Relaxed point defects in La2SnO5 (Pnma)

Each is one defect in a periodic cell, named by the atoms that it adds and removes. Nearby atoms may have rearranged, and its site needn't be the most stable one. Unless it was free, the lattice is the bulk crystal's, which may come from another functional.

W in place of one Sn atom (La32O80Sn15W, charge -2), loosely relaxed in r2SCAN:
128
Lattice="7.7286 -7.7924 0 7.7286 7.7924 0 0 0 16.4364" pbc="T T T"
O 8.963 -4.985 0.061
O 6.544 -2.959 0.118
O 1.235 -0.859 0.061
O 6.503 0.973 0.112
O 14.25 0.973 0.111
O 6.544 4.907 0.119
O 4.586 -1 0.585
O 4.589 2.947 0.586
O 12.193 -0.991 0.662
O 12.195 2.939 0.661
Sn 4.737 0.973 1.232
Sn 12.513 0.974 1.208
Sn 4.811 -2.929 1.267
La 8.732 -2.922 1.349
Sn 12.538 -2.916 1.267
La 8.734 4.869 1.346
La 8.615 0.973 1.398
La 8.527 -6.819 1.659
O 10.886 0.974 2.449
O 10.934 -2.987 2.539
O 3.206 -2.86 2.54
O 3.164 0.973 2.535
O 8.531 -4.66 2.828
O 8.589 -0.978 2.829
O 6.083 0.972 2.798
O 13.789 0.972 2.839
O 8.588 2.926 2.828
O 8.532 6.606 2.829
O 6.059 -2.963 2.876
O 6.055 4.913 2.878
La 10.656 -0.971 3.961
La 10.653 2.917 3.963
La 10.419 -4.877 4.211
La 2.692 -0.97 4.212
La 6.666 -1.025 4.154
La 6.662 2.973 4.151
La 6.829 -4.921 4.386
La 6.832 6.865 4.388
O 8.554 -6.819 4.451
O 4.701 -1.037 5.37
O 12.479 -0.93 5.379
O 12.478 2.876 5.379
O 4.699 2.984 5.37
O 10.023 -2.643 5.497
O 9.996 0.974 5.502
O 10.024 4.591 5.498
O 7.077 0.976 5.725
O 6.991 -2.843 5.774
O 2.872 0.973 5.786
O 6.991 4.786 5.774
O 8.745 -4.899 6.307
O 1.015 -0.948 6.307
O 6.927 -6.819 6.41
W 1.081 0.973 6.518
La 4.983 0.973 6.836
La 4.679 -2.96 6.854
La 12.406 -2.886 6.854
La 12.233 0.973 6.881
Sn 8.605 -2.888 7.003
Sn 8.605 4.835 7.003
Sn 8.627 0.973 7.061
O 8.359 -0.96 7.7
O 8.366 2.907 7.704
O 10.205 -3.109 8.229
O 1.839 0.973 8.197
O 10.204 5.057 8.229
O 5.014 -0.977 8.278
O 12.443 -1.005 8.271
O 10.259 0.971 8.282
O 5.014 2.923 8.278
O 12.441 2.951 8.272
O 7.075 -3.007 8.709
O 7.074 4.952 8.709
O 6.994 0.974 8.803
Sn 6.784 -1.028 9.381
Sn 6.782 2.974 9.382
Sn 6.706 -5.029 9.456
Sn 14.434 -0.818 9.456
La 10.585 -0.997 9.633
La 10.578 2.943 9.629
La 2.978 -1.004 9.738
La 2.977 2.949 9.737
O 8.321 -1.01 10.748
O 8.318 2.957 10.751
O 8.553 -4.827 10.917
O 8.551 6.772 10.92
O 5.463 -0.992 11.006
O 5.461 2.938 11.006
O 5.439 -4.861 11.14
O 3.049 -2.908 11.093
O 10.777 -2.941 11.094
O 13.159 -0.985 11.135
O 3.06 0.973 11.074
O 10.708 0.975 11.081
La 8.77 -2.946 12.312
La 1.001 0.973 12.264
La 8.73 0.973 12.295
La 8.773 4.892 12.315
La 4.908 -2.956 12.475
La 4.896 0.974 12.458
La 4.908 4.902 12.476
La 12.512 0.975 12.552
O 6.859 -6.82 13.629
O 9.559 -0.925 13.597
O 9.561 2.87 13.597
O 6.91 -2.886 13.684
O 6.867 0.974 13.676
O 6.91 4.833 13.684
O 9.335 -4.89 13.779
O 1.607 -0.956 13.78
O 4.507 -0.988 13.994
O 4.506 2.935 13.994
O 12.354 -1.014 14.088
O 12.355 2.961 14.088
La 6.901 -4.891 15.12
La 6.9 6.837 15.121
La 6.718 -0.977 15.179
La 6.715 2.924 15.181
Sn 2.94 -0.953 15.343
Sn 10.704 -0.972 15.311
Sn 2.94 2.9 15.343
Sn 10.704 2.918 15.311
O 3.126 -2.915 15.94
O 10.856 -2.931 15.94
O 3.369 0.974 15.88
O 11.014 0.973 15.884
O 8.907 -0.921 16.338
O 8.906 2.867 16.337

W in place of one Sn atom (La32O80Sn15W, charge -4), loosely relaxed in r2SCAN:
128
Lattice="7.7286 -7.7924 0 7.7286 7.7924 0 0 0 16.4364" pbc="T T T"
O 8.992 -5.009 0.046
O 1.243 -0.821 0.048
O 6.554 -2.924 0.147
O 14.244 0.948 0.115
O 6.497 0.981 0.084
O 6.529 4.917 0.079
O 4.555 -1.002 0.588
O 4.563 2.953 0.557
O 12.231 2.964 0.617
O 12.14 -0.981 0.676
Sn 12.543 -2.908 1.244
Sn 4.746 0.975 1.197
Sn 12.491 0.997 1.188
Sn 4.795 -2.92 1.279
La 8.772 -2.887 1.3
La 8.712 4.877 1.341
La 8.535 1.005 1.442
La 8.483 -6.802 1.674
O 10.85 1.026 2.418
O 10.943 -2.957 2.527
O 3.17 -2.884 2.533
O 3.152 0.999 2.459
O 8.489 -4.577 2.77
O 8.568 -0.974 2.826
O 6.083 0.982 2.774
O 13.757 0.991 2.818
O 8.558 2.96 2.84
O 6.073 4.918 2.828
O 8.537 6.615 2.812
O 5.978 -2.928 2.921
La 10.63 -0.925 3.935
La 10.595 2.946 4.032
La 10.391 -4.852 4.143
La 2.721 -0.955 4.167
La 6.653 -1.001 4.172
La 6.667 3.036 4.215
O 8.524 -6.694 4.336
La 6.808 -4.897 4.354
La 6.837 6.864 4.38
O 12.452 -0.901 5.322
O 4.664 2.991 5.337
O 4.692 -1.023 5.374
O 12.46 2.836 5.368
O 10.041 -2.594 5.491
O 9.906 0.997 5.519
O 10.031 4.606 5.569
O 7.009 -2.811 5.739
O 2.889 1.038 5.65
O 6.888 4.845 5.69
O 7.018 0.984 5.768
O 1.102 -0.824 6.033
O 8.75 -4.86 6.198
O 6.959 -6.818 6.404
W 1.107 0.996 6.443
La 12.327 -2.884 6.774
La 4.907 0.998 6.844
La 4.694 -2.999 6.869
La 12.235 0.922 6.872
Sn 8.599 -2.904 6.972
Sn 8.557 1.028 7.13
Sn 8.617 4.981 7.137
O 8.406 -0.973 7.728
O 8.174 2.952 7.802
O 1.951 0.943 8.095
O 10.147 -3.206 8.221
O 12.299 -1.071 8.233
O 5.049 -0.961 8.229
O 10.24 1.041 8.273
O 12.617 2.794 8.266
O 5.097 3.011 8.3
O 10.622 4.857 8.361
O 7.026 -3.053 8.66
O 6.99 0.902 8.854
Sn 6.72 -5.103 9.436
Sn 6.754 -1.08 9.392
La 10.437 -1.02 9.541
Sn 6.776 2.876 9.526
Sn 6.856 6.803 9.551
La 3.07 -1.049 9.727
La 10.758 2.882 9.72
La 3.017 2.901 9.755
O 6.726 4.798 10.285
O 8.256 -1.149 10.788
O 8.441 2.759 10.752
O 8.653 6.801 10.808
O 8.63 -4.748 10.962
O 10.906 -2.907 11.048
O 5.387 -1.016 10.97
O 5.385 -4.919 11.083
O 10.7 0.822 11.101
O 2.982 0.947 11.092
O 5.392 2.576 11.067
O 3.084 -2.931 11.192
O 13.459 -0.674 11.347
La 8.724 4.831 12.141
La 8.593 -6.825 12.166
La 8.665 0.912 12.248
La 5.148 4.924 12.242
La 5.024 -2.963 12.441
La 8.964 -2.979 12.425
La 12.43 0.945 12.646
La 4.714 0.961 12.612
O 9.539 -0.888 13.646
O 9.505 2.803 13.59
O 6.829 -6.758 13.692
O 7.018 -2.903 13.701
O 1.584 -0.904 13.732
O 6.797 0.945 13.666
O 7.007 4.819 13.684
O 9.374 -4.989 13.764
O 4.52 -1.13 14.019
O 4.523 3.062 13.97
O 12.363 -1.106 14.075
O 12.342 3.062 14.083
La 6.732 2.936 15.116
La 6.938 6.839 15.059
La 6.88 -4.891 15.15
La 6.745 -0.979 15.16
Sn 2.914 -0.973 15.302
Sn 10.733 -0.964 15.313
Sn 2.966 2.904 15.323
Sn 10.675 2.941 15.271
O 3.487 0.96 15.715
O 11.132 1 15.776
O 3.042 -2.914 15.97
O 10.789 -2.924 15.959
O 8.906 2.842 16.345
O 8.934 -0.845 16.352

W in place of one Sn atom (La32O80Sn15W, charge -3, atomic moments summing to 0.8 μB), loosely relaxed in r2SCAN:
128
Lattice="7.7286 -7.7924 0 7.7286 7.7924 0 0 0 16.4364" pbc="T T T"
O 8.989 -5.01 0.04
O 1.243 -0.825 0.044
O 6.555 -2.933 0.144
O 6.501 0.978 0.09
O 14.25 0.954 0.116
O 6.539 4.909 0.098
O 4.56 -1 0.588
O 4.566 2.952 0.563
O 12.221 2.956 0.631
O 12.167 -0.989 0.655
Sn 4.748 0.976 1.199
Sn 12.499 0.987 1.186
Sn 4.801 -2.922 1.275
La 8.774 -2.898 1.303
Sn 12.547 -2.911 1.257
La 8.728 4.872 1.334
La 8.547 0.992 1.427
La 8.49 -6.806 1.661
O 10.857 0.995 2.415
O 10.944 -2.958 2.536
O 3.178 -2.873 2.532
O 3.155 0.992 2.469
O 8.508 -4.603 2.787
O 8.571 -0.981 2.832
O 6.083 0.992 2.786
O 13.759 0.987 2.83
O 8.573 2.95 2.838
O 8.528 6.611 2.815
O 5.987 -2.941 2.922
O 6.061 4.918 2.864
La 10.628 -0.936 3.952
La 10.632 2.923 3.981
La 10.407 -4.86 4.155
La 6.655 -1.008 4.164
La 2.715 -0.947 4.159
La 6.678 3.022 4.195
O 8.533 -6.744 4.375
La 6.822 -4.899 4.359
La 6.84 6.878 4.389
O 4.689 -1.025 5.374
O 12.458 -0.903 5.351
O 12.474 2.842 5.38
O 4.682 3.002 5.353
O 10.037 -2.613 5.499
O 9.919 1.007 5.524
O 10.017 4.571 5.517
O 2.892 1.031 5.672
O 6.998 -2.816 5.752
O 7.027 1.002 5.769
O 6.95 4.837 5.763
O 1.128 -0.877 6.126
O 8.744 -4.874 6.236
O 6.966 -6.846 6.419
W 1.113 0.991 6.467
La 12.312 -2.876 6.793
La 4.919 1.002 6.848
La 4.685 -2.983 6.853
La 12.246 0.942 6.887
Sn 8.596 -2.903 6.986
Sn 8.655 4.94 7.038
Sn 8.561 1.038 7.125
O 8.399 -0.97 7.729
O 8.203 3.007 7.826
O 1.959 0.971 8.119
O 10.168 -3.177 8.223
O 5.055 -0.984 8.233
O 12.378 -1.052 8.278
O 10.237 1.04 8.269
O 12.551 2.874 8.271
O 5.099 3.02 8.306
O 10.409 4.959 8.267
O 7.047 -3.074 8.668
O 6.994 0.919 8.816
Sn 6.77 -1.08 9.386
Sn 6.701 -5.102 9.454
Sn 6.758 2.865 9.549
Sn 6.867 6.717 9.51
La 10.466 -1.005 9.556
La 3.073 -1.008 9.738
La 10.695 2.895 9.707
La 3.013 2.91 9.756
O 6.728 4.777 10.315
O 8.274 -1.128 10.773
O 8.423 2.745 10.764
O 8.637 6.81 10.793
O 8.579 -4.755 10.913
O 5.401 -1.007 10.966
O 5.377 -4.899 11.082
O 3.075 -2.918 11.136
O 10.894 -2.904 11.055
O 10.693 0.859 11.087
O 2.972 0.954 11.098
O 5.367 2.578 11.07
O 13.455 -0.644 11.24
La 8.584 -6.83 12.163
La 8.73 4.84 12.163
La 8.668 0.912 12.274
La 5.138 4.924 12.254
La 5.003 -2.957 12.44
La 8.934 -2.981 12.405
La 4.704 0.967 12.628
La 12.447 0.958 12.608
O 9.531 -0.907 13.64
O 9.513 2.822 13.585
O 6.824 -6.774 13.684
O 9.372 -4.982 13.745
O 6.999 -2.905 13.687
O 1.588 -0.917 13.723
O 6.792 0.949 13.671
O 6.997 4.828 13.683
O 4.517 -1.129 14.016
O 12.357 -1.096 14.044
O 4.523 3.07 13.969
O 12.344 3.05 14.076
La 6.878 -4.894 15.14
La 6.731 2.937 15.124
La 6.921 6.836 15.072
La 6.745 -0.984 15.162
Sn 2.914 -0.972 15.301
Sn 10.734 -0.973 15.304
Sn 2.96 2.908 15.316
Sn 10.681 2.936 15.271
O 3.487 0.964 15.708
O 11.128 0.99 15.778
O 3.054 -2.916 15.967
O 10.795 -2.927 15.961
O 8.91 2.838 16.34
O 8.936 -0.86 16.35

W in place of one Sn atom (La32O80Sn15W, charge -1, atomic moments summing to 0.8 μB), loosely relaxed in r2SCAN:
128
Lattice="7.7286 -7.7924 0 7.7286 7.7924 0 0 0 16.4364" pbc="T T T"
O 8.951 -4.978 0.034
O 1.222 -0.869 0.034
O 6.543 -2.959 0.11
O 6.499 0.973 0.111
O 14.248 0.973 0.096
O 6.543 4.904 0.11
O 4.584 -0.999 0.577
O 12.195 -0.992 0.644
O 4.584 2.944 0.577
O 12.195 2.937 0.644
Sn 4.733 0.973 1.231
Sn 12.514 0.973 1.199
Sn 4.811 -2.93 1.261
La 8.733 -2.924 1.342
Sn 12.54 -2.917 1.26
La 8.733 4.87 1.342
La 8.62 0.972 1.389
La 8.538 -6.82 1.634
O 10.89 0.972 2.443
O 10.939 -2.985 2.535
O 3.21 -2.862 2.536
O 3.161 0.972 2.539
O 8.542 -4.672 2.819
O 8.594 -0.978 2.825
O 6.075 0.972 2.802
O 13.79 0.972 2.833
O 8.595 2.924 2.825
O 8.543 6.618 2.82
O 6.064 -2.969 2.872
O 6.063 4.914 2.872
La 10.658 -0.97 3.958
La 10.658 2.915 3.958
La 6.673 -1.024 4.149
La 6.672 2.969 4.147
La 10.429 -4.877 4.207
La 2.702 -0.972 4.21
La 6.836 -4.92 4.372
La 6.837 6.864 4.372
O 8.55 -6.819 4.473
O 4.71 -1.048 5.386
O 12.487 -0.923 5.394
O 12.487 2.868 5.394
O 4.709 2.993 5.385
O 10.037 -2.643 5.498
O 9.989 0.972 5.523
O 10.037 4.587 5.498
O 7.077 0.974 5.739
O 7.006 -2.845 5.776
O 2.886 0.973 5.781
O 7.005 4.789 5.776
O 8.759 -4.898 6.337
O 1.03 -0.95 6.335
O 6.939 -6.821 6.452
W 1.091 0.972 6.518
La 4.706 -2.967 6.847
La 12.434 -2.88 6.848
La 4.986 0.972 6.841
La 12.239 0.973 6.877
Sn 8.626 -2.893 7
Sn 8.626 4.838 7
Sn 8.617 0.973 7.085
O 8.344 -0.976 7.725
O 8.345 2.922 7.726
O 10.24 -3.08 8.226
O 1.868 0.972 8.2
O 10.24 5.026 8.225
O 5.038 -1.003 8.282
O 12.541 -0.975 8.321
O 10.264 0.972 8.291
O 5.038 2.948 8.281
O 12.541 2.921 8.322
O 7.101 -3.085 8.716
O 7.101 5.03 8.716
O 6.995 0.973 8.812
Sn 6.8 -1.047 9.375
Sn 6.8 2.993 9.375
Sn 6.671 -5.044 9.521
Sn 14.399 -0.804 9.521
La 10.603 2.944 9.65
La 2.988 -1.001 9.708
La 10.605 -0.999 9.651
La 2.988 2.945 9.707
O 8.337 -1.016 10.733
O 8.337 2.961 10.734
O 8.457 -4.859 10.833
O 8.456 6.804 10.834
O 5.478 -1.015 10.999
O 5.478 2.96 10.999
O 5.409 -4.842 11.142
O 10.744 -2.97 11.089
O 3.016 -2.878 11.09
O 13.135 -1.005 11.141
O 3.057 0.973 11.058
O 10.716 0.973 11.085
La 8.728 -2.939 12.294
La 1.015 0.973 12.279
La 8.728 0.973 12.292
La 8.728 4.885 12.296
La 4.923 0.972 12.427
La 4.862 -2.935 12.507
La 4.86 4.88 12.506
La 12.504 0.973 12.579
O 6.862 -6.82 13.607
O 9.553 -0.949 13.575
O 9.553 2.894 13.575
O 9.342 -4.878 13.738
O 6.885 -2.884 13.668
O 1.614 -0.969 13.739
O 6.874 0.973 13.667
O 6.884 4.829 13.667
O 4.5 -0.96 13.983
O 4.5 2.906 13.982
O 12.345 -1.008 14.08
O 12.344 2.954 14.08
La 6.887 -4.886 15.114
La 6.887 6.83 15.114
La 6.708 -0.974 15.178
La 6.708 2.92 15.178
Sn 2.933 -0.951 15.33
Sn 10.691 -0.976 15.302
Sn 2.932 2.897 15.329
Sn 10.692 2.921 15.303
O 3.133 -2.912 15.918
O 10.861 -2.935 15.918
O 3.337 0.973 15.891
O 10.999 0.973 15.863
O 8.899 -0.926 16.326
O 8.899 2.871 16.326

W in place of one Sn atom (La32O80Sn15W, charge +1, atomic moments summing to 1 μB), loosely relaxed in r2SCAN:
128
Lattice="7.7286 -7.7924 0 7.7286 7.7924 0 0 0 16.4364" pbc="T T T"
O 6.533 -2.933 0.07
O 6.53 0.975 0.067
O 14.263 0.977 0.078
O 6.534 4.875 0.075
O 4.547 -0.974 0.549
O 12.249 -0.975 0.573
O 4.54 2.92 0.554
O 12.24 2.923 0.579
Sn 4.779 -2.92 1.176
Sn 12.505 -2.924 1.176
Sn 4.773 0.973 1.181
Sn 12.514 0.974 1.184
La 8.653 0.974 1.349
La 8.673 4.876 1.347
La 8.671 -6.819 1.362
La 8.665 -2.928 1.351
O 3.188 -2.888 2.483
O 10.911 -2.949 2.479
O 3.189 0.97 2.503
O 10.906 0.972 2.465
O 8.564 -4.877 2.835
O 6.053 -2.949 2.813
O 8.564 -0.977 2.826
O 6.059 0.974 2.797
O 13.774 0.973 2.836
O 8.565 2.928 2.825
O 6.042 4.895 2.819
O 8.561 6.821 2.836
La 10.581 -0.979 3.991
La 10.581 2.926 3.988
La 10.541 -4.866 4.063
La 2.807 -0.976 4.065
La 6.717 -4.849 4.205
La 6.687 -0.974 4.175
La 14.438 -0.998 4.203
La 6.688 2.92 4.175
O 9.937 -2.89 5.405
O 4.688 -0.957 5.405
O 12.438 -0.976 5.388
O 9.953 0.975 5.438
O 4.692 2.907 5.412
O 12.437 2.919 5.381
O 9.95 4.837 5.416
O 2.076 0.986 5.501
O 7.045 -2.9 5.731
O 7.04 0.973 5.749
O 7.052 4.843 5.727
O 7.114 -6.812 5.879
La 12.408 0.973 6.813
La 4.795 -2.93 6.853
La 12.536 -2.917 6.864
La 4.829 0.972 6.874
Sn 8.655 -2.903 7.021
Sn 8.64 0.973 7.041
Sn 8.658 4.848 7.025
W 8.584 -6.823 7.106
O 8.403 -4.885 7.532
O 8.377 6.833 7.515
O 8.39 -0.97 7.667
O 8.39 2.915 7.666
O 2.509 0.959 8.129
O 10.402 -2.92 8.154
O 10.381 0.974 8.169
O 10.397 4.876 8.166
O 5.075 -4.922 8.27
O 5.056 -0.98 8.271
O 12.802 -0.921 8.276
O 5.049 2.92 8.285
O 7.048 -2.937 8.747
O 7.047 4.881 8.742
O 7.238 -6.82 8.757
O 7.03 0.972 8.761
Sn 6.804 -4.871 9.394
Sn 6.811 -0.983 9.388
Sn 6.814 2.926 9.391
Sn 6.807 6.816 9.395
La 2.984 -1.002 9.615
La 10.669 -0.969 9.588
La 2.946 2.947 9.589
La 10.674 2.914 9.593
O 8.417 -4.848 10.66
O 8.399 -0.982 10.686
O 8.413 2.928 10.678
O 8.426 6.793 10.655
O 5.539 -4.89 11.017
O 3.041 -2.924 11.049
O 10.77 -2.93 11.037
O 5.504 -0.986 10.997
O 13.276 -0.96 11.021
O 3.033 0.981 11.019
O 10.756 0.969 11.047
O 5.541 2.932 11.019
La 1.013 0.97 12.215
La 8.752 0.975 12.244
La 8.758 4.865 12.246
La 8.767 -2.918 12.251
La 4.895 -2.931 12.437
La 4.888 0.977 12.418
La 12.599 0.972 12.447
La 4.897 4.873 12.429
O 6.894 -6.821 13.6
O 9.398 -4.886 13.63
O 6.902 -2.919 13.612
O 1.676 -0.962 13.622
O 9.428 -0.971 13.62
O 6.888 0.971 13.611
O 9.425 2.919 13.623
O 6.899 4.869 13.616
O 4.542 -0.975 13.962
O 12.285 -0.981 13.979
O 4.54 2.921 13.961
O 12.286 2.926 13.983
La 6.817 -4.876 15.079
La 6.782 -0.974 15.096
La 6.787 2.921 15.093
La 6.806 6.822 15.083
Sn 2.947 -0.971 15.258
Sn 10.679 -0.975 15.269
Sn 2.948 2.918 15.261
Sn 10.68 2.922 15.269
O 3.19 -2.919 15.887
O 10.923 -2.926 15.884
O 3.191 0.972 15.893
O 10.93 0.973 15.878
O 8.929 -4.873 16.376
O 1.198 -0.971 16.371
O 8.92 -0.977 16.368
O 8.921 2.923 16.368

W in place of one Sn atom (La32O80Sn15W, charge +2), loosely relaxed in HSE06:
128
Lattice="7.7286 -7.7924 0 7.7286 7.7924 0 0 0 16.4364" pbc="T T T"
O 6.529 -2.924 0.067
O 6.518 0.972 0.062
O 14.261 0.973 0.067
O 6.528 4.871 0.067
O 4.513 -0.976 0.589
O 12.245 -0.971 0.575
O 4.515 2.923 0.587
O 12.247 2.917 0.574
Sn 4.777 -2.93 1.156
Sn 12.506 -2.916 1.157
Sn 4.773 0.974 1.176
Sn 12.515 0.973 1.176
La 8.657 -2.916 1.333
La 8.657 0.973 1.338
La 8.656 4.862 1.333
La 8.663 -6.818 1.358
O 3.182 -2.929 2.464
O 10.91 -2.92 2.464
O 3.185 0.974 2.498
O 10.913 0.974 2.464
O 6.024 -2.929 2.811
O 8.56 -0.973 2.828
O 6.05 0.972 2.796
O 13.786 0.973 2.811
O 8.558 2.919 2.829
O 6.023 4.877 2.811
O 8.58 -4.867 2.853
O 8.582 6.814 2.852
La 10.605 -4.795 3.947
La 2.88 -1.051 3.946
La 10.56 -0.953 4.008
La 10.557 2.899 4.009
La 6.689 -4.843 4.164
La 6.686 -0.97 4.166
La 14.419 -1.003 4.164
La 6.682 2.916 4.164
O 9.947 -2.901 5.427
O 12.436 -0.958 5.382
O 4.679 -0.929 5.394
O 9.945 0.973 5.448
O 4.676 2.875 5.395
O 12.435 2.904 5.382
O 9.946 4.851 5.428
O 2.024 0.967 5.517
O 7.052 -2.919 5.749
O 7.068 0.975 5.748
O 7.052 4.864 5.749
O 7.136 -6.82 5.838
La 4.746 -2.929 6.829
La 12.475 -2.916 6.83
La 4.935 0.973 6.913
La 12.459 0.973 6.852
W 8.68 -6.82 6.983
Sn 8.639 -2.911 7.035
Sn 8.638 4.859 7.036
Sn 8.652 0.973 7.057
O 8.461 -4.999 7.391
O 8.45 6.945 7.4
O 8.376 -0.967 7.671
O 8.379 2.913 7.673
O 2.539 0.971 8.108
O 10.346 -2.964 8.171
O 10.388 0.972 8.177
O 10.346 4.912 8.171
O 5.055 -4.883 8.298
O 5.085 -1.028 8.27
O 12.786 -0.961 8.297
O 5.083 2.973 8.271
O 7.164 -6.817 8.731
O 7.144 -3.002 8.741
O 7.142 4.946 8.742
O 7 0.974 8.767
Sn 6.828 -1.008 9.379
Sn 14.491 -0.947 9.448
Sn 6.827 2.954 9.38
Sn 6.759 -4.898 9.452
La 3 -0.998 9.641
La 10.648 -0.977 9.604
La 2.997 2.944 9.639
La 10.645 2.923 9.602
O 8.406 -4.891 10.654
O 8.392 -0.984 10.69
O 8.391 2.93 10.691
O 8.408 6.839 10.653
O 5.514 -1.011 10.986
O 3.048 0.974 11.043
O 5.516 2.956 10.988
O 5.521 -4.885 11.057
O 3.027 -2.916 11.063
O 10.757 -2.932 11.063
O 13.252 -0.961 11.055
O 10.75 0.973 11.054
La 8.755 -2.927 12.266
La 1.04 0.974 12.261
La 8.771 0.972 12.272
La 8.755 4.874 12.266
La 4.917 0.974 12.408
La 4.876 -2.922 12.461
La 12.589 0.973 12.474
La 4.879 4.868 12.458
O 6.892 -6.82 13.601
O 9.402 -4.872 13.646
O 6.888 -2.916 13.61
O 1.675 -0.973 13.645
O 9.424 -0.981 13.633
O 6.894 0.973 13.609
O 9.424 2.928 13.632
O 6.887 4.862 13.611
O 4.539 -0.956 13.979
O 12.281 -0.979 13.995
O 4.538 2.904 13.977
O 12.281 2.924 13.996
La 6.815 -4.874 15.085
La 6.79 -0.973 15.092
La 6.786 2.918 15.093
La 6.814 6.821 15.085
Sn 2.946 -0.969 15.274
Sn 10.678 -0.975 15.273
Sn 2.946 2.916 15.274
Sn 10.677 2.921 15.273
O 3.206 -2.921 15.878
O 10.935 -2.925 15.878
O 3.194 0.973 15.899
O 10.926 0.973 15.871
O 8.932 -4.871 16.387
O 1.203 -0.974 16.387
O 8.924 -0.978 16.371
O 8.923 2.924 16.37

W in place of one Sn atom (La32O80Sn15W), relaxed in HSE06:
128
Lattice="7.7286 -7.7924 0 7.7286 7.7924 0 0 0 16.4364" pbc="T T T"
O 8.943 -4.983 0.031
O 1.215 -0.863 0.031
O 6.539 -2.965 0.127
O 6.486 0.973 0.131
O 14.229 0.973 0.094
O 6.539 4.911 0.128
O 4.579 -1.008 0.594
O 4.58 2.954 0.594
O 12.173 -0.994 0.653
O 12.173 2.94 0.653
Sn 4.727 0.973 1.245
Sn 12.512 0.973 1.209
Sn 4.816 -2.937 1.281
La 8.756 -2.929 1.339
Sn 12.544 -2.909 1.281
La 8.757 4.876 1.338
La 8.616 0.973 1.405
La 8.537 -6.819 1.631
O 10.939 -2.97 2.541
O 3.211 -2.876 2.541
O 10.899 0.974 2.454
O 3.164 0.973 2.552
O 8.555 -4.672 2.828
O 8.599 -0.983 2.833
O 6.069 0.973 2.815
O 13.812 0.973 2.83
O 8.599 2.929 2.833
O 8.556 6.618 2.827
O 6.057 -2.971 2.887
O 6.056 4.918 2.888
La 10.646 -0.976 3.964
La 10.646 2.923 3.965
La 6.672 -1.034 4.13
La 6.672 2.98 4.131
La 10.433 -4.883 4.219
La 2.704 -0.964 4.219
La 6.846 -4.91 4.355
La 6.846 6.857 4.354
O 8.543 -6.819 4.504
O 4.722 -1.056 5.387
O 12.495 -0.918 5.392
O 12.494 2.865 5.393
O 4.721 3.003 5.387
O 10.048 -2.658 5.498
O 9.977 0.973 5.544
O 10.048 4.605 5.499
O 7.031 -2.848 5.772
O 2.887 0.973 5.776
O 7.08 0.974 5.751
O 7.031 4.794 5.773
O 8.776 -4.906 6.381
O 1.046 -0.94 6.382
O 6.965 -6.818 6.51
W 1.098 0.973 6.524
La 4.737 -2.971 6.818
La 12.466 -2.875 6.818
La 5.001 0.974 6.828
La 12.23 0.973 6.838
Sn 8.648 -2.903 6.996
Sn 8.648 4.85 6.996
Sn 8.603 0.973 7.101
O 8.312 -0.996 7.731
O 8.313 2.942 7.732
O 10.276 -3.035 8.219
O 1.862 0.973 8.205
O 10.276 4.982 8.219
O 4.918 -4.936 8.35
O 5.061 -1.03 8.27
O 12.647 -0.91 8.35
O 10.26 0.973 8.282
O 5.061 2.977 8.27
O 7.125 -3.183 8.714
O 7.124 5.13 8.714
O 6.992 0.973 8.804
Sn 6.811 -1.058 9.362
Sn 6.811 3.005 9.362
Sn 6.622 -5.079 9.586
Sn 14.35 -0.767 9.586
La 2.998 -1.007 9.687
La 10.616 -0.989 9.668
La 10.616 2.936 9.668
La 2.998 2.953 9.686
O 8.343 -1.029 10.71
O 8.342 2.976 10.711
O 8.363 -4.909 10.753
O 8.363 6.855 10.754
O 5.482 -1.03 10.977
O 3.054 0.973 11.048
O 5.482 2.976 10.977
O 10.725 -2.993 11.09
O 2.996 -2.853 11.09
O 13.09 -1.009 11.15
O 10.718 0.974 11.087
O 5.362 -4.837 11.15
La 8.717 -2.928 12.302
La 1.02 0.973 12.291
La 8.743 0.973 12.31
La 8.717 4.874 12.303
La 4.942 0.973 12.408
La 4.841 -2.924 12.535
La 4.841 4.87 12.535
La 12.482 0.974 12.632
O 6.856 -6.819 13.592
O 9.558 -0.962 13.561
O 9.559 2.908 13.561
O 9.323 -4.877 13.73
O 6.875 -2.872 13.662
O 1.595 -0.97 13.73
O 6.875 0.973 13.668
O 6.875 4.818 13.663
O 4.482 -0.947 13.986
O 4.481 2.893 13.986
O 12.336 -1.021 14.091
O 12.336 2.968 14.091
La 6.879 -4.882 15.125
La 6.879 6.829 15.125
La 6.676 -0.972 15.212
La 6.675 2.918 15.213
Sn 10.681 -0.983 15.307
Sn 2.918 -0.947 15.328
Sn 2.918 2.893 15.328
Sn 10.681 2.928 15.307
O 11.014 0.973 15.83
O 3.098 -2.904 15.905
O 10.828 -2.942 15.905
O 3.326 0.973 15.905
O 8.895 -0.913 16.33
O 8.895 2.858 16.33
